Relaxed structures from a DFT study of these cases:
- the Mn-O pair (Mn on Al's site and interstitial O) in Al (Fm-3m); 108-site supercell
- Mn on Al's site in Al (Fm-3m); 108-site supercell
- interstitial O in Al (Fm-3m); 108-site supercell

They can include metastable forms, forms that only their symmetry keeps from distorting, and reference structures, such as a clean host or a free molecule. Many lattices were held, and may come from another functional. Learned potentials proposed many of the starting structures, and made any amorphous part.

A supercell with Mn in place of Al and interstitial O (107 Al, 1 Mn and 1 O atoms, net moment 3.1 μB), relaxed in r2SCAN:
109
Lattice="0 0 11.9621 11.9621 0 0 0 11.9621 0" pbc="T T T"
Al 3.992 3.988 0
Al 7.973 7.942 0.001
Al 0.001 7.979 0
Al 3.955 11.961 0.001
O 6.911 10.898 1.064
Al 1.983 0.005 1.994
Al 9.971 0.006 1.963
Al 0.003 1.993 1.983
Al 3.968 2.015 1.995
Al 7.98 1.996 1.963
Al 1.984 3.997 1.999
Al 5.989 3.987 1.986
Al 9.968 3.99 1.983
Al 0.01 5.972 1.999
Al 3.982 5.97 1.995
Al 7.98 5.971 1.994
Al 5.974 7.931 2.001
Al 1.983 7.97 1.995
Al 9.989 7.956 1.995
Al -0.001 9.976 1.986
Al 3.944 9.961 2.001
Al 5.906 0.088 2.068
Al 8.062 9.894 2.068
Al 0.001 0 3.983
Al 3.967 0.001 4.008
Al 1.983 2.007 3.998
Al 5.98 2.015 4.006
Al 9.966 1.991 3.978
Al 0 3.988 3.984
Al 3.978 3.999 3.997
Al 7.974 3.988 3.983
Al 1.99 5.978 3.991
Al 5.98 5.97 3.992
Al 9.981 5.97 3.998
Al 0.012 7.966 3.997
Al 3.974 7.962 4
Al 7.976 7.954 4.008
Al 1.983 9.967 3.992
Al 5.974 9.961 4.031
Al 9.989 9.967 4.006
Al 7.973 11.961 4.02
Al 1.986 0.005 5.989
Al 5.981 0.005 5.991
Al 9.976 0.003 5.976
Al 0.001 1.997 5.977
Al 3.977 2.007 5.992
Al 7.978 2.001 5.976
Al 1.989 3.995 5.986
Al 5.976 3.997 5.99
Al 9.972 3.989 5.977
Al 0.007 5.976 5.986
Al 3.984 5.978 5.984
Al 7.979 5.973 5.989
Al 1.99 7.971 5.984
Al 5.98 7.97 5.992
Al 9.981 7.964 5.992
Al 0.01 9.963 5.99
Al 3.982 9.967 5.992
Al 7.98 9.968 5.991
Al 0.009 0.006 7.966
Al 3.992 0 7.974
Al 7.98 0.005 7.951
Al 1.998 1.997 7.973
Al 5.992 1.993 7.972
Al 9.975 2 7.963
Al 0.006 3.993 7.969
Al 3.991 3.988 7.974
Al 7.981 3.996 7.966
Al 1.989 5.976 7.967
Al 5.976 5.972 7.965
Al 9.972 5.985 7.973
Al 0 7.978 7.974
Al 3.978 7.966 7.963
Al 7.974 7.979 7.974
Al 1.984 9.963 7.965
Al 5.989 9.976 7.975
Al 9.968 9.979 7.972
Al 5.98 7.956 9.948
Al 3.968 9.967 9.948
Al 1.998 0.003 9.961
Al 6.012 0.006 9.966
Al 9.98 0.012 9.957
Al 0.011 2 9.962
Al 3.997 1.991 9.971
Al 7.986 2.005 9.957
Al 1.998 3.989 9.965
Al 5.992 3.99 9.969
Al 9.975 3.999 9.962
Al 0.001 5.985 9.965
Al 3.977 5.97 9.955
Al 7.978 5.986 9.961
Al 1.983 7.964 9.955
Al 9.966 7.984 9.971
Al 0.003 9.979 9.969
Al 7.98 10 9.966
Mn 8.101 0.126 11.836
Al 5.906 9.894 11.874
Al 0.024 0.005 11.957
Al 1.998 2.001 11.959
Al 6.012 1.996 11.957
Al 9.98 2.005 11.95
Al 0.009 3.996 11.956
Al 7.98 4.012 11.957
Al 1.986 5.973 11.957
Al 5.981 5.971 11.957
Al 9.976 5.986 11.959
Al 3.967 7.954 11.961
Al 1.983 9.968 11.957
Al 9.971 10 11.957

A supercell with Mn in place of Al and interstitial O (107 Al, 1 Mn and 1 O atoms, net moment 2.8 μB), relaxed in r2SCAN:
109
Lattice="0 0 11.9621 11.9621 0 0 0 11.9621 0" pbc="T T T"
Al 1.998 1.991 0.006
Al 5.984 1.963 0.032
Al 9.935 1.96 0.029
Al 0 3.987 0.001
Al 3.977 3.996 0.01
Al 7.967 4.02 0.019
Al 1.993 5.98 -0.001
Al 5.967 5.987 0.014
Al 9.966 5.985 0.006
Al 0.009 7.965 0.01
Al 3.988 7.976 0.001
Al 7.973 7.954 0.007
Al 2 9.955 0.014
Al 6.009 9.996 0.009
Al 9.937 9.972 0.032
Al 0.033 11.955 0.019
Al 3.967 11.961 0.007
Mn 7.96 11.948 0.05
Al 3.986 1.988 1.994
Al 7.969 1.962 1.973
Al 11.956 1.982 1.985
Al 1.994 3.99 1.995
Al 5.977 3.989 1.996
Al 9.957 3.981 1.985
Al 0.003 5.981 1.995
Al 3.981 5.987 2.003
Al 7.967 5.986 2.002
Al 1.999 7.968 2.003
Al 5.987 7.981 1.985
Al 9.963 7.973 1.994
Al 0.002 9.964 1.996
Al 3.994 9.974 1.985
Al 7.969 9.992 1.979
Al 1.999 11.955 2.002
Al 6.005 11.957 1.979
Al 9.937 11.956 1.973
Al 0.002 0 3.977
Al 2.005 2.003 3.976
Al 5.984 1.983 3.975
Al 9.962 1.987 3.962
Al 0.012 3.999 3.969
Al 3.99 3.987 3.985
Al 7.975 3.989 3.977
Al 1.999 5.986 3.985
Al 5.975 5.981 3.989
Al 9.977 5.993 3.976
Al 0 7.977 3.985
Al 3.984 7.971 3.978
Al 7.969 7.966 3.977
Al 1.994 9.963 3.989
Al 5.974 9.962 3.97
Al 9.958 9.971 3.975
Al 3.979 11.956 3.977
Al 7.969 11.956 3.991
Al 0.031 2.006 5.948
Al 9.98 4.018 5.948
Al 2 0.002 5.98
Al 9.971 0 5.95
Al 3.984 1.995 5.979
Al 7.974 1.996 5.95
Al 2.008 4.001 5.968
Al 5.976 3.991 5.978
Al 0.014 5.996 5.968
Al 3.988 5.982 5.978
Al 7.977 5.987 5.98
Al 1.995 7.975 5.978
Al 5.966 7.96 5.97
Al 9.97 7.971 5.979
Al 7.967 9.944 5.963
Al 0.003 9.963 5.978
Al 3.973 9.953 5.97
Al 5.957 11.954 5.963
Al 10.068 2.093 7.871
Al 7.895 11.883 7.885
Al 0.027 0.005 7.976
Al 2.009 2.001 7.971
Al 5.961 1.986 7.984
Al 0.032 4.02 7.965
Al 3.988 3.99 7.98
Al 7.979 4.014 7.976
Al 2.006 5.993 7.97
Al 5.976 5.983 7.979
Al 9.976 5.997 7.971
Al 0.003 7.975 7.98
Al 3.98 7.967 7.973
Al 7.972 7.968 7.978
Al 9.961 9.948 7.984
Al 1.996 9.963 7.979
Al 5.966 9.953 7.98
Al 3.98 11.96 7.978
O 8.991 1.016 8.927
Al 0.022 1.987 9.972
Al 3.988 1.984 9.98
Al 2.001 3.993 9.964
Al 5.98 3.987 9.984
Al 9.961 4.009 9.972
Al 0.005 5.989 9.964
Al 3.98 5.988 9.97
Al 7.973 5.993 9.971
Al 2.001 7.967 9.97
Al 5.988 7.979 9.977
Al 9.959 7.976 9.98
Al -0.001 9.967 9.984
Al 3.992 9.975 9.977
Al 7.973 9.98 10.008
Al 2.005 11.961 9.971
Al 5.992 11.961 10.008
Al 7.914 2.014 10.091
Al 9.989 11.901 10.091

A supercell with Mn in place of Al and interstitial O (107 Al, 1 Mn and 1 O atoms, net moment 2.8 μB), relaxed in r2SCAN:
109
Lattice="0 0 11.9621 11.9621 0 0 0 11.9621 0" pbc="T T T"
Al 0.007 0 0.004
Al 3.973 0 0.029
Mn 7.987 0.012 0.012
Al 1.991 1.996 0.003
Al 6.018 1.99 0.025
Al 9.948 1.975 0.012
Al -0.001 3.985 0.002
Al 3.99 3.991 0.005
Al 7.987 4.016 0.012
Al 1.981 5.968 0.013
Al 5.98 5.978 0.006
Al 9.968 5.982 0.002
Al 3.982 7.95 0.025
Al 7.977 7.959 0.002
Al 11.949 7.966 0.011
Al 1.969 9.961 0.025
Al 6.011 9.997 0.03
Al 9.942 10.006 0.004
Al 1.991 -0.001 1.998
Al 6.013 0.005 1.976
Al 9.942 0.006 1.967
Al 3.999 1.99 1.99
Al 7.987 1.975 1.974
Al 11.954 1.987 1.985
Al 1.993 3.989 1.998
Al 5.996 3.989 1.995
Al 9.968 3.986 1.993
Al 3.98 5.97 2.01
Al 7.977 5.982 1.994
Al 11.956 5.976 2.002
Al 1.981 7.96 2.012
Al 5.987 7.981 1.991
Al 9.961 7.983 1.986
Al 3.995 9.974 1.997
Al 7.979 10.006 1.967
Al 11.943 9.972 1.995
Al 3.988 0.001 3.975
Al 7.979 0 3.994
Al 11.948 0.007 3.973
Al 1.98 2.012 3.977
Al 5.989 1.99 3.973
Al 9.96 1.987 3.98
Al 3.984 3.995 3.978
Al 7.977 3.985 3.987
Al 11.956 3.993 3.981
Al 1.99 5.981 3.991
Al 5.983 5.97 3.979
Al 9.977 5.976 3.982
Al 3.992 7.971 3.982
Al 7.986 7.966 3.974
Al 11.96 7.975 3.985
Al 1.989 9.965 3.984
Al 5.991 9.978 3.967
Al 9.97 9.972 3.968
Al 1.97 0.007 5.957
Al 9.973 -0.001 5.978
Al 3.981 2.019 5.96
Al 7.977 1.996 5.979
Al 11.952 2.012 5.968
Al 1.981 4 5.969
Al 5.976 3.996 5.977
Al 9.973 3.989 5.98
Al 0.004 5.981 5.978
Al 3.988 5.976 5.976
Al 7.988 5.968 5.968
Al 1.992 7.97 5.979
Al 5.984 7.951 5.956
Al 9.986 7.96 5.968
Al 3.989 9.967 5.955
Al 8 9.961 5.956
Al 11.959 9.965 5.976
Al 5.982 11.96 5.955
Al 3.91 0.075 7.897
Al 6.074 9.891 7.898
Al 8.003 0 7.96
Al 11.949 0.001 7.975
Al 1.972 2.019 7.968
Al 5.993 2.012 7.986
Al 9.964 1.99 7.986
Al 3.989 3.996 7.977
Al 7.98 3.991 7.978
Al 11.952 3.995 7.971
Al 1.988 5.976 7.975
Al 5.979 5.968 7.971
Al 9.985 5.97 7.968
Al 3.989 7.946 7.976
Al 8 7.95 7.97
Al 11.957 7.971 7.979
Al 1.967 9.967 7.977
Al 9.972 9.974 7.983
O 4.997 10.966 8.985
Al 9.951 0.005 10.001
Al 3.998 2.012 9.98
Al 7.999 1.99 10.005
Al 11.948 1.99 9.977
Al 1.99 3.996 9.963
Al 5.993 3.99 9.98
Al 9.97 3.989 9.983
Al 3.984 5.968 9.966
Al 7.981 5.978 9.967
Al 11.954 5.97 9.97
Al 1.969 7.951 9.971
Al 5.989 7.954 9.977
Al 9.965 7.981 9.975
Al 8.005 9.997 9.998
Al 11.941 9.978 9.979
Al 1.968 11.96 9.969
Al 6.083 0.081 10.071
Al 3.911 9.891 10.062
